Relaxed structures from a DFT study of these cases:
- bis(ethylcyclopentadienyl)ruthenium adsorbed on a full inhibitor layer of butanal (bound by butanal + H* → C4H9O*; 3.0 per nm²) on hydroxylated monoclinic ZrO2(-111), with 4.5 bridging OH per nm²
- the reaction [C4H8O]H* + Ru(EtCp)2 → [C4H8O]Ru(EtCp)* + EtCpH (Ru(EtCp)2 = bis(ethylcyclopentadienyl)ruthenium) at a full inhibitor layer of butanal (bound by butanal + H* → C4H9O*; 3.0 per nm²) on hydroxylated monoclinic ZrO2(-111), with 4.5 bridging OH per nm²
- the reaction O-H* + Ru(EtCp)2 → O-Ru(EtCp)* + EtCpH (Ru(EtCp)2 = bis(ethylcyclopentadienyl)ruthenium) at a full inhibitor layer of butanal (bound by butanal + H* → C4H9O*; 3.0 per nm²) on hydroxylated monoclinic ZrO2(-111), with 4.5 bridging OH per nm²
- bis(ethylcyclopentadienyl)ruthenium adsorbed on a full inhibitor layer of butanal (bound by butanal + H* → C4H9O*; 3.0 per nm²), less one molecule per cell, on hydroxylated monoclinic ZrO2(-111), with 4.5 bridging OH per nm²
- the reaction O-H* + Ru(EtCp)2 → O-Ru(EtCp)* + EtCpH (Ru(EtCp)2 = bis(ethylcyclopentadienyl)ruthenium) at a full inhibitor layer of butanal (bound by butanal + H* → C4H9O*; 3.0 per nm²), less one molecule per cell, on hydroxylated monoclinic ZrO2(-111), with 4.5 bridging OH per nm²
- the reaction [C4H8O]H* + Ru(EtCp)2 → [C4H8O]Ru(EtCp)* + EtCpH (Ru(EtCp)2 = bis(ethylcyclopentadienyl)ruthenium) at a full inhibitor layer of butanal (bound by butanal + H* → C4H9O*; 3.0 per nm²), less one molecule per cell, on hydroxylated monoclinic ZrO2(-111), with 4.5 bridging OH per nm²

They can include metastable forms and reference structures, such as a clean host or a free molecule. Learned potentials proposed many of the starting structures, and made any amorphous part.

A slab (C19H44O81RuZr36), relaxed in r2SCAN+rVV10 with the first 45 atoms held:
181
Lattice="11.9703 0 0 -4.9808 11.1149 0 0 0 32.5" pbc="T T F"
H 0.136 2.003 6.001
H 6.455 5.707 6.001
H 0.808 9.414 6
H 7.439 2.711 6.131
H 1.79 6.416 6.131
H -3.862 10.115 6.135
O -0.314 2.757 6.399
O 6.005 6.461 6.4
O 0.357 10.167 6.4
O 7.946 3.331 6.665
O 2.297 7.037 6.664
O -3.355 10.739 6.665
O 10.665 0.424 7.316
O 5.014 4.129 7.315
O -0.636 7.834 7.316
O 4.149 0.677 7.63
O 8.146 0.699 7.563
Zr 9.684 2.355 7.648
O -1.501 4.382 7.631
O 2.496 4.404 7.561
Zr 4.033 6.059 7.648
O -3.155 8.109 7.562
O 4.819 8.087 7.63
Zr -1.617 9.764 7.648
Zr 3.741 2.632 8.046
Zr -1.91 6.337 8.046
Zr 4.411 10.042 8.046
Zr 6.226 0.108 8.101
Zr 0.575 3.813 8.1
Zr 6.894 7.518 8.101
O 1.751 2.014 8.175
O 8.07 5.719 8.178
O 2.42 9.424 8.178
Zr 0.501 0.4 8.405
Zr 6.821 4.106 8.405
Zr 1.17 7.811 8.405
O 5.89 2.14 8.743
O 0.24 5.845 8.743
O 6.559 9.55 8.743
O -0.659 2.231 9.026
O 5.661 5.936 9.027
O 0.01 9.641 9.027
O 8.57 3.07 9.241
O 2.919 6.775 9.241
O -2.731 10.48 9.241
O 3.795 3.026 9.982
O -1.851 6.729 9.982
O 4.472 10.427 9.989
O 6.676 0.183 10.309
O 1.035 3.886 10.309
O 7.347 7.598 10.31
O 0.247 0.314 10.54
O 6.565 4.024 10.541
O 0.916 7.727 10.541
Zr -0.089 5.732 10.846
Zr 5.544 2.04 10.865
Zr 6.223 9.442 10.859
O 4.241 0.461 11.043
O -1.398 4.169 11.036
O 4.916 7.877 11.047
Zr -0.262 2.327 11.14
Zr 0.403 9.743 11.146
Zr 6.054 6.032 11.161
Zr 8.622 3.543 11.261
Zr 2.969 7.251 11.263
Zr -2.681 10.95 11.269
O 9.756 1.731 11.422
O 4.102 5.445 11.437
O -1.556 9.143 11.427
Zr 8.428 0.166 11.576
Zr 2.789 3.864 11.593
Zr -2.879 7.577 11.574
O 1.8 1.853 11.894
O 8.139 5.569 11.866
O 2.477 9.278 11.876
O 7.311 1.986 12.059
O 1.655 5.702 12.077
O -4.003 9.4 12.089
O 4.511 2.903 12.439
O -1.116 6.626 12.429
O 5.222 10.34 12.466
O -0.195 2.8 13.155
O 6.154 6.553 13.164
O 0.482 10.217 13.156
O 8.996 3.641 13.464
O 3.299 7.378 13.482
O -2.353 11.045 13.504
O 8.114 0.079 13.688
O 2.454 3.766 13.706
O -3.2 7.451 13.699
Zr 1.532 1.777 14.04
O 6.555 3.909 14.04
Zr 7.873 5.452 13.999
Zr 2.193 9.198 14.017
O 0.244 0.194 14.348
Zr 7.699 2.085 14.329
O 0.909 7.614 14.314
Zr 4.563 3.323 14.434
Zr 2.074 5.777 14.364
Zr -1.086 6.985 14.371
Zr -3.57 9.455 14.382
Zr 5.232 10.743 14.417
O 5.74 1.469 14.577
O 0.1 5.196 14.62
Zr -1.226 3.569 14.707
Zr 5.054 7.316 14.699
O 6.426 8.892 14.724
Zr -0.584 11.014 14.709
O 4.149 5.339 14.813
O -1.494 8.976 14.857
O 9.762 1.63 14.962
O 3.963 9.206 15.137
O 3.299 1.766 15.157
O -2.35 5.437 15.18
O 0.503 2.664 15.7
O 6.706 6.182 15.743
O 1.108 10.046 15.731
O 7.576 2.638 16.303
H 5.881 4.687 16.323
H 0.839 9.342 16.332
O 2.171 6.237 16.385
H 7.183 6.692 16.407
O -3.475 9.781 16.438
O 5.533 3.789 16.538
H 3.733 8.132 16.834
H 3.022 0.625 16.907
O 4.196 7.277 16.887
O -1.479 10.894 16.88
H 9.588 0.223 17.196
H 5.465 1.28 17.224
C 6.617 3.062 17.182
H 3.813 5.323 17.205
H -1.758 8.932 17.156
H 6.34 10.897 17.174
C 3.204 6.23 17.261
C -2.405 9.813 17.265
H 9.151 2.561 17.499
Ru -0.035 2.951 17.466
H -1.894 5.069 17.807
C 5.418 10.877 17.767
C 5.962 1.93 17.946
H 7.07 3.783 17.887
H -3.007 7.244 17.949
H 5.159 9.832 17.947
H 7.659 0.643 18.089
C 9.963 2.856 18.153
H 0.858 7.352 18.217
C -1.513 4.195 18.315
H 2.13 8.53 18.498
H 5.19 2.362 18.593
H 7.297 8.945 18.625
C 2.744 6.465 18.694
C -2.81 10 18.716
C 6.942 1.112 18.768
H -3.312 10.972 18.809
C 1.718 7.578 18.857
H 0.682 10.496 18.923
C 10.774 1.98 18.953
H 2.308 5.519 19.035
C -3.144 7.486 19.008
C 10.603 0.501 19.091
C -0.406 4.152 19.217
C -3.738 8.88 19.186
H 3.623 6.651 19.319
H -1.903 10.033 19.33
H 7.516 1.772 19.431
H 8.175 6.721 19.436
H 0.205 4.992 19.506
H -2.166 7.399 19.491
C 6.234 0.041 19.582
H 11.467 0.087 19.617
C -0.222 2.799 19.613
H 9.734 0.326 19.738
H 1.959 10.543 20.147
H 0.583 2.428 20.231
H -3.984 9.04 20.24
H 5.531 0.484 20.294
C 1.272 7.735 20.305
H 0.493 8.493 20.41
H 0.875 6.795 20.698
H 2.107 8.026 20.947

A slab (C26H54O81RuZr36), relaxed in r2SCAN+rVV10 with the first 45 atoms held:
198
Lattice="11.9703 0 0 -4.9808 11.1149 0 0 0 32.5" pbc="T T F"
H 0.136 2.003 6.001
H 6.455 5.707 6.001
H 0.808 9.414 6
H 7.439 2.711 6.131
H 1.79 6.416 6.131
H -3.862 10.115 6.135
O -0.314 2.757 6.399
O 6.005 6.461 6.4
O 0.357 10.167 6.4
O 7.946 3.331 6.665
O 2.297 7.037 6.664
O -3.355 10.739 6.665
O 10.665 0.424 7.316
O 5.014 4.129 7.315
O -0.636 7.834 7.316
O 4.149 0.677 7.63
O 8.146 0.699 7.563
Zr 9.684 2.355 7.648
O -1.501 4.382 7.631
O 2.496 4.404 7.561
Zr 4.033 6.059 7.648
O -3.155 8.109 7.562
O 4.819 8.087 7.63
Zr -1.617 9.764 7.648
Zr 3.741 2.632 8.046
Zr -1.91 6.337 8.046
Zr 4.411 10.042 8.046
Zr 6.226 0.108 8.101
Zr 0.575 3.813 8.1
Zr 6.894 7.518 8.101
O 1.751 2.014 8.175
O 8.07 5.719 8.178
O 2.42 9.424 8.178
Zr 0.501 0.4 8.405
Zr 6.821 4.106 8.405
Zr 1.17 7.811 8.405
O 5.89 2.14 8.743
O 0.24 5.845 8.743
O 6.559 9.55 8.743
O -0.659 2.231 9.026
O 5.661 5.936 9.027
O 0.01 9.641 9.027
O 8.57 3.07 9.241
O 2.919 6.775 9.241
O -2.731 10.48 9.241
O 3.783 3.022 9.992
O -1.846 6.729 9.972
O 4.475 10.43 9.989
O 6.67 0.184 10.305
O 1.041 3.878 10.314
O 7.342 7.606 10.305
O 0.253 0.327 10.54
O 6.556 4.016 10.54
O 0.916 7.721 10.542
Zr -0.074 5.723 10.834
Zr 5.537 2.041 10.866
Zr 6.216 9.447 10.857
O 4.232 0.467 11.032
O 4.913 7.878 11.044
O -1.387 4.162 11.05
Zr 6.048 6.024 11.146
Zr 0.398 9.744 11.141
Zr -0.258 2.329 11.156
Zr 8.623 3.54 11.264
Zr 2.97 7.239 11.264
Zr -2.688 10.982 11.285
O 9.762 1.73 11.428
O 4.1 5.431 11.441
O -1.562 9.16 11.435
Zr -2.884 7.587 11.544
Zr 8.424 0.169 11.572
Zr 2.783 3.84 11.626
O 8.139 5.568 11.833
O 2.482 9.273 11.861
O 1.769 1.869 11.956
O 7.304 1.982 12.053
O 1.658 5.685 12.094
O -4.006 9.421 12.085
O -1.117 6.622 12.379
O 4.495 2.88 12.466
O 5.24 10.359 12.469
O 6.151 6.536 13.142
O 0.505 10.272 13.135
O -0.189 2.798 13.213
O 8.959 3.626 13.443
O 3.324 7.375 13.478
O -2.386 11.1 13.524
O -3.217 7.449 13.648
O 8.109 0.076 13.668
O 2.455 3.763 13.77
O 6.524 3.91 14.041
Zr 7.87 5.44 13.963
Zr 2.209 9.206 13.999
Zr 1.487 1.81 14.186
O 0.919 7.629 14.245
Zr 7.698 2.089 14.315
Zr -1.077 6.996 14.292
Zr -3.563 9.445 14.328
Zr 2.089 5.8 14.382
Zr 5.224 10.754 14.425
O 0.258 0.185 14.482
Zr 4.563 3.308 14.465
O 5.735 1.484 14.626
O 0.125 5.24 14.643
Zr -1.198 3.566 14.74
Zr 5.083 7.306 14.675
O 6.433 8.882 14.687
O -1.468 9 14.654
Zr -0.582 11 14.695
O 9.722 1.618 14.938
O 4.151 5.335 14.871
O -2.339 5.466 15.072
O 3.97 9.222 15.137
O 3.284 1.735 15.251
O 6.741 6.186 15.723
O 1.153 10.065 15.678
O 0.228 2.724 15.906
O 7.664 2.747 16.283
H 7.238 6.749 16.328
H 5.827 4.682 16.365
O 2.205 6.419 16.39
O -3.35 9.456 16.434
H 0.935 9.453 16.387
O 5.549 3.765 16.593
H 3.889 8.239 16.699
H 1.378 0.925 16.846
H 9.287 4.026 16.78
H -0.544 5.841 16.805
H -1.609 8.429 16.76
O 4.294 7.36 16.858
O -1.264 10.408 16.905
H 6.396 10.39 16.881
H 10.135 0.552 17.129
C -2.213 9.272 17.131
H 3.256 0.091 17.204
C 6.73 3.132 17.19
H 3.761 5.479 17.348
C 3.223 6.434 17.285
H 5.664 1.299 17.389
H 2.705 3.171 17.441
C 9.953 4.299 17.588
C -0.965 5.291 17.628
C 5.653 10.8 17.574
H 7.147 3.921 17.845
H 4.912 10.022 17.769
C 1.567 1.223 17.87
C 6.231 1.974 18.039
C 1.993 2.655 18.07
H 0.997 7.916 18.057
H 2.41 8.951 18.128
Ru -0.142 3.295 18.157
H -2.976 6.994 18.187
H 2.309 0.56 18.338
H 7.112 1.412 18.37
H 7.625 8.07 18.415
C 1.894 8.134 18.649
C -2.438 9.03 18.617
C 0.333 1.214 18.738
C 2.775 6.891 18.67
C -3.352 7.821 18.802
C 11.33 0.087 18.87
H 4.547 3.001 18.869
C 9.784 3.762 18.882
C -0.497 5.334 18.954
H 2.234 6.058 19.13
H -1.465 8.842 19.087
H -2.878 9.901 19.111
C 5.4 2.423 19.231
H 9.058 3.012 19.155
H 0.286 5.976 19.325
H 3.667 7.063 19.282
H 6.872 10.322 19.274
C 1.624 3.039 19.369
H 4.368 0.532 19.482
H 10.58 0.369 19.618
C -1.247 4.404 19.749
C 0.589 2.134 19.788
H 5.993 3.112 19.848
H 1.999 3.883 19.931
C 1.503 8.606 20.043
H 0.858 9.485 19.999
C 4.916 1.261 20.087
C 8.526 7.374 20.253
H 7.898 6.487 20.36
H 5.757 0.731 20.542
H -2.452 7.135 20.646
H 0.964 7.826 20.592
H 2.386 8.866 20.632
H 0.079 2.156 20.739
H 4.256 1.594 20.891
H 8.105 8.162 20.885
C -1.18 4.297 21.241
H 10.02 2.265 21.438
H 8.804 3.523 21.615
H -0.149 4.113 21.563
H -1.432 5.285 21.643
C 9.841 3.266 21.837
H 9.949 3.22 22.921

A slab (C12H36O81Zr36), relaxed in r2SCAN+rVV10 with the first 45 atoms held:
165
Lattice="11.9703 0 0 -4.9808 11.1149 0 0 0 27.5" pbc="T T F"
H 0.136 2.003 6.001
H 6.455 5.707 6.001
H 0.808 9.414 6
H 7.439 2.711 6.131
H 1.79 6.416 6.131
H -3.862 10.115 6.135
O -0.314 2.757 6.399
O 6.005 6.461 6.4
O 0.357 10.167 6.4
O 7.946 3.331 6.665
O 2.297 7.037 6.664
O -3.355 10.739 6.665
O 10.665 0.424 7.316
O 5.014 4.129 7.315
O -0.636 7.834 7.316
O 4.149 0.677 7.63
O 8.146 0.699 7.563
Zr 9.684 2.355 7.648
O -1.501 4.382 7.631
O 2.496 4.404 7.561
Zr 4.033 6.059 7.648
O -3.155 8.109 7.562
O 4.819 8.087 7.63
Zr -1.617 9.764 7.647
Zr 3.741 2.632 8.046
Zr -1.91 6.337 8.046
Zr 4.411 10.042 8.046
Zr 6.226 0.108 8.101
Zr 0.575 3.813 8.1
Zr 6.894 7.518 8.101
O 1.751 2.014 8.175
O 8.07 5.719 8.178
O 2.42 9.424 8.178
Zr 0.501 0.4 8.405
Zr 6.821 4.106 8.405
Zr 1.17 7.811 8.405
O 5.89 2.14 8.743
O 0.24 5.845 8.743
O 6.559 9.55 8.743
O -0.659 2.231 9.026
O 5.661 5.936 9.027
O 0.01 9.641 9.027
O 8.57 3.07 9.241
O 2.919 6.775 9.241
O -2.731 10.48 9.241
O 3.798 3.032 9.985
O -1.841 6.748 9.979
O 4.478 10.451 9.98
O 6.672 0.186 10.307
O 1.038 3.895 10.309
O 7.353 7.602 10.309
O 0.251 0.323 10.539
O 6.561 4.027 10.539
O 0.915 7.727 10.546
Zr -0.092 5.734 10.846
Zr 6.227 9.447 10.848
Zr 5.541 2.043 10.87
O 4.239 0.459 11.025
O -1.409 4.167 10.983
O 4.917 7.88 11
Zr -0.267 2.336 11.135
Zr 6.047 6.039 11.161
Zr 0.407 9.743 11.166
Zr 8.618 3.554 11.254
Zr 2.973 7.276 11.259
Zr -2.676 10.961 11.269
O 9.768 1.738 11.461
O 4.104 5.449 11.451
O -1.545 9.14 11.466
Zr 8.416 0.165 11.569
Zr 2.795 3.864 11.594
Zr -2.881 7.573 11.569
O 1.793 1.869 11.896
O 8.124 5.579 11.863
O 2.477 9.298 11.874
O 7.31 1.992 12.051
O 1.662 5.699 12.087
O -3.998 9.412 12.085
O -1.17 6.539 12.433
O 5.198 10.307 12.435
O 4.501 2.885 12.459
O -0.144 2.96 13.138
O 6.152 6.595 13.169
O 0.513 10.287 13.168
O 8.997 3.655 13.442
O 3.361 7.406 13.42
O -2.31 11.077 13.481
O 8.131 0.1 13.688
O 2.472 3.797 13.722
O -3.188 7.484 13.695
Zr 1.568 1.803 14.038
O 6.536 3.94 13.988
Zr 7.871 5.473 14
O 0.855 7.635 13.97
O 0.229 0.25 14.147
Zr 2.207 9.18 14.05
Zr 7.715 2.109 14.313
Zr 2.076 5.84 14.283
Zr -3.567 9.508 14.342
Zr -1.082 7.028 14.359
Zr 5.245 10.775 14.36
Zr 4.582 3.357 14.461
O 5.769 1.508 14.654
Zr -1.225 3.613 14.659
Zr 5.048 7.335 14.711
Zr -0.567 11.032 14.72
O 0.168 5.265 14.8
O 6.465 8.938 14.772
O 4.104 5.373 14.917
O -1.514 8.991 14.925
O 9.812 1.662 14.952
O -2.326 5.448 15.128
O 4.02 9.248 15.106
O 3.313 1.791 15.155
O 0.391 2.61 15.737
O 6.719 6.199 15.725
O 1.113 10.018 15.707
O 2.33 7.113 15.982
O 7.726 2.842 16.212
O -3.428 10.353 16.248
H 0.109 1.843 16.251
H 5.816 4.694 16.412
H 7.181 6.679 16.419
H 0.908 9.387 16.404
O 5.576 3.757 16.584
H 3.353 0.818 16.949
H 4.294 8.435 16.92
O 4.404 7.47 16.996
O -1.321 11.008 16.968
C 3.019 6.966 17.148
C 6.785 3.134 17.153
C -2.522 10.195 17.247
H 5.644 1.349 17.253
H -2.109 9.177 17.298
H 7.9 0.538 17.413
H 3.172 5.913 17.419
H 0.392 7.4 17.483
H 7.184 3.893 17.843
C 6.32 1.898 17.907
H 2.426 8.823 17.989
H 6.914 9.875 18.176
C 7.464 0.974 18.318
C 2.355 7.761 18.262
H 1.606 0.565 18.515
H 9.061 2.422 18.542
C 0.89 7.387 18.46
C -3.093 10.621 18.587
H 5.745 2.221 18.782
H 0.821 6.353 18.816
H 7.04 0.14 18.887
H 7.945 8.733 19.015
H 0.173 9.352 19.033
C -4.311 9.791 18.972
C 8.558 1.653 19.132
H 2.915 7.629 19.193
H 9.314 0.933 19.45
C 0.175 8.328 19.42
H -2.315 10.538 19.353
H -0.864 8.03 19.572
H 8.154 2.128 20.031
H 11.73 0.149 20.274
C 7.058 10.217 20.304
H 0.663 8.344 20.397
H 6.181 9.619 20.556
H -4.19 10.11 21.116

A slab (C12H36O81Zr36), relaxed in r2SCAN+rVV10 with the first 45 atoms held:
165
Lattice="11.9703 0 0 -4.9808 11.1149 0 0 0 27.5" pbc="T T F"
H 0.136 2.003 6.001
H 6.455 5.707 6.001
H 0.808 9.414 6
H 7.439 2.711 6.131
H 1.79 6.416 6.131
H -3.862 10.115 6.135
O -0.314 2.757 6.399
O 6.005 6.461 6.4
O 0.357 10.167 6.4
O 7.946 3.331 6.665
O 2.297 7.037 6.664
O -3.355 10.739 6.665
O 10.665 0.424 7.316
O 5.014 4.129 7.315
O -0.636 7.834 7.316
O 4.149 0.677 7.63
O 8.146 0.699 7.563
Zr 9.684 2.355 7.648
O -1.501 4.382 7.631
O 2.496 4.404 7.561
Zr 4.033 6.059 7.648
O -3.155 8.109 7.562
O 4.819 8.087 7.63
Zr -1.617 9.764 7.647
Zr 3.741 2.632 8.046
Zr -1.91 6.337 8.046
Zr 4.411 10.042 8.046
Zr 6.226 0.108 8.101
Zr 0.575 3.813 8.1
Zr 6.894 7.518 8.101
O 1.751 2.014 8.175
O 8.07 5.719 8.178
O 2.42 9.424 8.178
Zr 0.501 0.4 8.405
Zr 6.821 4.106 8.405
Zr 1.17 7.811 8.405
O 5.89 2.14 8.743
O 0.24 5.845 8.743
O 6.559 9.55 8.743
O -0.659 2.231 9.026
O 5.661 5.936 9.027
O 0.01 9.641 9.027
O 8.57 3.07 9.241
O 2.919 6.775 9.241
O -2.731 10.48 9.241
O 3.797 3.035 9.985
O -1.841 6.743 9.979
O 4.48 10.456 9.978
O 6.672 0.187 10.308
O 1.039 3.895 10.311
O 7.352 7.606 10.309
O 0.25 0.321 10.541
O 6.563 4.03 10.537
O 0.913 7.727 10.546
Zr -0.092 5.733 10.848
Zr 6.225 9.446 10.848
Zr 5.543 2.046 10.866
O 4.242 0.462 11.024
O -1.408 4.164 10.984
O 4.913 7.879 10.988
Zr -0.262 2.333 11.142
Zr 6.044 6.041 11.159
Zr 0.401 9.745 11.168
Zr 8.621 3.554 11.252
Zr 2.971 7.276 11.257
Zr -2.676 10.969 11.267
O 9.772 1.733 11.471
O 4.105 5.452 11.456
O -1.549 9.14 11.455
Zr 8.415 0.164 11.566
Zr 2.792 3.862 11.598
Zr -2.879 7.574 11.566
O 1.8 1.874 11.9
O 8.122 5.581 11.86
O 2.466 9.301 11.877
O 7.313 1.996 12.049
O 1.663 5.701 12.088
O -3.998 9.41 12.093
O -1.167 6.543 12.438
O 5.168 10.268 12.436
O 4.51 2.895 12.453
O -0.131 2.975 13.135
O 6.159 6.627 13.167
O 0.486 10.264 13.183
O 9.008 3.662 13.439
O 3.359 7.412 13.419
O -2.29 11.072 13.454
O 8.132 0.111 13.688
O 2.475 3.797 13.728
O -3.191 7.493 13.688
O 0.199 0.253 14.004
O 6.553 3.95 13.986
Zr 7.879 5.487 13.992
O 0.855 7.638 13.993
Zr 2.196 9.184 14.043
Zr 1.572 1.78 14.054
Zr 7.728 2.121 14.306
Zr 2.081 5.838 14.288
Zr -3.571 9.529 14.315
Zr 4.59 3.369 14.449
Zr -1.086 7.032 14.368
Zr 5.243 10.786 14.35
O 5.784 1.519 14.647
Zr -1.212 3.622 14.651
Zr 5.044 7.341 14.709
Zr -0.573 11.085 14.726
O 0.167 5.27 14.806
O 6.484 8.974 14.834
O 4.131 5.382 14.889
O 9.818 1.666 14.952
O -1.561 8.968 14.978
O 3.347 1.795 15.12
O -2.327 5.452 15.127
O 4.007 9.255 15.112
O 0.403 2.616 15.717
O 6.721 6.201 15.719
O 1.097 10.005 15.708
O 2.371 7.045 15.995
O -3.358 10.733 16.068
O 7.703 2.799 16.23
H 0.169 1.875 16.288
H 5.854 4.715 16.382
H 7.174 6.678 16.42
H 1.555 10.417 16.447
O 5.58 3.788 16.568
H -0.965 9.731 16.819
H 4.292 8.426 16.92
O 4.432 7.465 17.001
O -1.179 10.669 16.954
C 6.754 3.126 17.152
C 3.066 6.911 17.155
C -2.642 10.711 17.222
H 7.771 0.538 17.349
H 5.458 1.44 17.273
H 2.346 1.701 17.447
H 3.263 5.862 17.418
H 0.433 7.345 17.462
H -0.032 0.733 17.778
H -2.84 9.796 17.808
C 6.215 1.911 17.902
H 7.17 3.867 17.852
H 2.41 8.732 18.031
C 2.107 0.833 18.068
C 7.294 0.9 18.27
C 2.373 7.662 18.28
C 0.917 7.242 18.439
H 0.515 3.078 18.511
C 0.679 0.923 18.594
H 8.936 2.252 18.664
H 0.869 6.178 18.695
H 6.817 0.039 18.752
H 5.699 2.263 18.801
H 2.809 0.824 18.907
C 8.388 1.457 19.173
C 0.389 2.272 19.239
H 2.926 7.521 19.215
H 0.169 9.128 19.202
H 0.502 0.116 19.315
H 9.106 0.681 19.449
C 0.176 8.07 19.479
H -0.627 2.322 19.632
H -0.861 7.745 19.579
H 7.968 1.868 20.095
H 1.08 2.463 20.064
H 0.646 7.989 20.462

A slab (C26H54O81RuZr36), relaxed in r2SCAN+rVV10 with the first 45 atoms held:
198
Lattice="11.9703 0 0 -4.9808 11.1149 0 0 0 32.5" pbc="T T F"
H 0.136 2.003 6.001
H 6.455 5.707 6.001
H 0.808 9.414 6
H 7.439 2.711 6.131
H 1.79 6.416 6.131
H -3.862 10.115 6.135
O -0.314 2.757 6.399
O 6.005 6.461 6.4
O 0.357 10.167 6.4
O 7.946 3.331 6.665
O 2.297 7.037 6.664
O -3.355 10.739 6.665
O 10.665 0.424 7.316
O 5.014 4.129 7.315
O -0.636 7.834 7.316
O 4.149 0.677 7.63
O 8.146 0.699 7.563
Zr 9.684 2.355 7.648
O -1.501 4.382 7.631
O 2.496 4.404 7.561
Zr 4.033 6.059 7.648
O -3.155 8.109 7.562
O 4.819 8.087 7.63
Zr -1.617 9.764 7.648
Zr 3.741 2.632 8.046
Zr -1.91 6.337 8.046
Zr 4.411 10.042 8.046
Zr 6.226 0.108 8.101
Zr 0.575 3.813 8.1
Zr 6.894 7.518 8.101
O 1.751 2.014 8.175
O 8.07 5.719 8.178
O 2.42 9.424 8.178
Zr 0.501 0.4 8.405
Zr 6.821 4.106 8.405
Zr 1.17 7.811 8.405
O 5.89 2.14 8.743
O 0.24 5.845 8.743
O 6.559 9.55 8.743
O -0.659 2.231 9.026
O 5.661 5.936 9.027
O 0.01 9.641 9.027
O 8.57 3.07 9.241
O 2.919 6.775 9.241
O -2.731 10.48 9.241
O 3.797 3.036 9.976
O -1.843 6.746 9.984
O 4.486 10.448 9.976
O 6.677 0.182 10.3
O 1.033 3.899 10.309
O 7.354 7.609 10.323
O 0.25 0.319 10.539
O 6.565 4.038 10.544
O 0.913 7.726 10.546
Zr -0.098 5.739 10.847
Zr 6.236 9.444 10.848
Zr 5.545 2.043 10.851
O 4.244 0.458 11.004
O -1.414 4.172 10.972
O 4.918 7.875 10.996
Zr -0.271 2.333 11.142
Zr 8.616 3.575 11.249
Zr 6.034 6.055 11.216
Zr 0.407 9.742 11.16
Zr 2.977 7.278 11.262
Zr -2.672 10.971 11.265
O 9.768 1.741 11.472
O 4.098 5.442 11.463
O -1.543 9.142 11.465
Zr 8.424 0.153 11.551
Zr 2.781 3.857 11.58
Zr -2.879 7.578 11.578
O 1.791 1.871 11.891
O 8.108 5.604 11.884
O 2.477 9.294 11.869
O 7.319 1.989 12.03
O 1.654 5.705 12.095
O -3.992 9.415 12.107
O 4.486 2.857 12.424
O 5.19 10.281 12.422
O -1.161 6.547 12.45
O -0.134 2.993 13.132
O 0.518 10.285 13.162
O 6.11 6.624 13.252
O 9.016 3.679 13.418
O 3.36 7.4 13.412
O -2.285 11.083 13.447
O 8.143 0.098 13.668
O 2.464 3.787 13.7
O -3.19 7.505 13.702
O 6.534 3.945 13.87
O 0.219 0.258 14.015
Zr 1.588 1.791 14.049
Zr 7.844 5.493 14.015
O 0.849 7.646 14.036
Zr 2.231 9.174 14.052
Zr 7.735 2.108 14.221
Zr 2.079 5.829 14.256
Zr -3.574 9.541 14.323
Zr 5.264 10.777 14.341
Zr 4.602 3.357 14.397
Zr -1.096 7.048 14.377
Zr -1.226 3.628 14.646
O 5.822 1.519 14.658
Zr -0.566 11.042 14.696
O 9.825 1.661 14.931
O 0.186 5.282 14.85
O 4.102 5.324 14.893
Zr 4.949 7.325 14.886
O 6.517 8.991 14.897
O -1.561 9.014 14.975
O 3.372 1.802 15.099
O -2.322 5.467 15.126
O 4.052 9.261 15.077
O 0.393 2.611 15.722
O 1.147 10.058 15.691
O 6.699 6.178 15.761
O 2.638 7.188 15.856
O 7.831 3.05 16.055
O -3.325 10.837 16.108
H 0.109 1.812 16.183
H 5.813 4.748 16.285
H 0.884 9.458 16.394
O 5.628 3.795 16.479
H 7.099 6.462 16.588
O -1.117 10.893 16.948
H 5.882 1.415 17.032
C 6.886 3.256 16.998
H 0.347 7.648 17.023
H 8.181 0.772 17.131
H 7.089 8.498 17.066
C 3.036 6.966 17.17
O 4.428 7.198 17.242
C -2.6 10.881 17.241
H 4.207 0.6 17.325
H 2.353 1.879 17.415
H 2.836 5.903 17.434
H 4.694 9.423 17.487
C 6.514 1.972 17.727
H 7.253 4.031 17.683
H 2.377 8.903 17.755
H -2.715 9.969 17.848
H 0.014 1.049 17.919
C 0.73 7.511 18.044
C 6.643 8.654 18.039
C 2.155 1.027 18.076
C 7.726 1.121 18.062
C 2.21 7.869 18.082
H 4.495 4.333 18.247
H 0.612 6.438 18.247
C 5.471 9.579 18.236
H 5.792 10.629 18.176
H 9.15 2.723 18.332
H 7.376 0.227 18.583
H 5.932 2.212 18.625
H 0.71 3.327 18.613
C 0.776 1.173 18.695
H -0.021 9.393 18.818
H 2.898 1.042 18.886
C 8.773 1.859 18.884
H -1.161 8.062 18.966
C -0.101 8.323 19.027
H 9.628 1.219 19.104
H 2.577 7.799 19.108
C 4.743 4.831 19.173
Ru 5.347 7.012 19.232
C 7.188 8.281 19.261
H 0.603 0.367 19.419
C 0.602 2.533 19.357
H 6.913 4.39 19.41
H 8.139 7.792 19.42
C 5.068 9.151 19.634
H 8.367 2.208 19.84
H -0.382 2.636 19.82
C 6.02 4.883 19.756
H 2.791 5.747 19.814
H 3.235 10.221 19.781
C 3.849 5.619 19.98
H 1.359 2.691 20.13
H 0.233 8.153 20.054
C 6.228 8.617 20.274
C 3.949 9.743 20.448
C 5.962 5.72 20.913
H 3.391 8.948 20.953
H 10.071 0.382 21.063
C 4.601 6.152 21.06
H 6.385 8.524 21.338
H 8.008 6.118 21.356
C 4.436 10.743 21.502
C 7.078 5.901 21.89
H 4.221 6.777 21.857
H 8.575 0.143 21.97
H 7.498 3.782 22.124
H 4.998 10.239 22.292
H 6.875 6.757 22.538
C 7.264 4.646 22.748
H 6.353 4.418 23.304
H 8.077 4.78 23.462
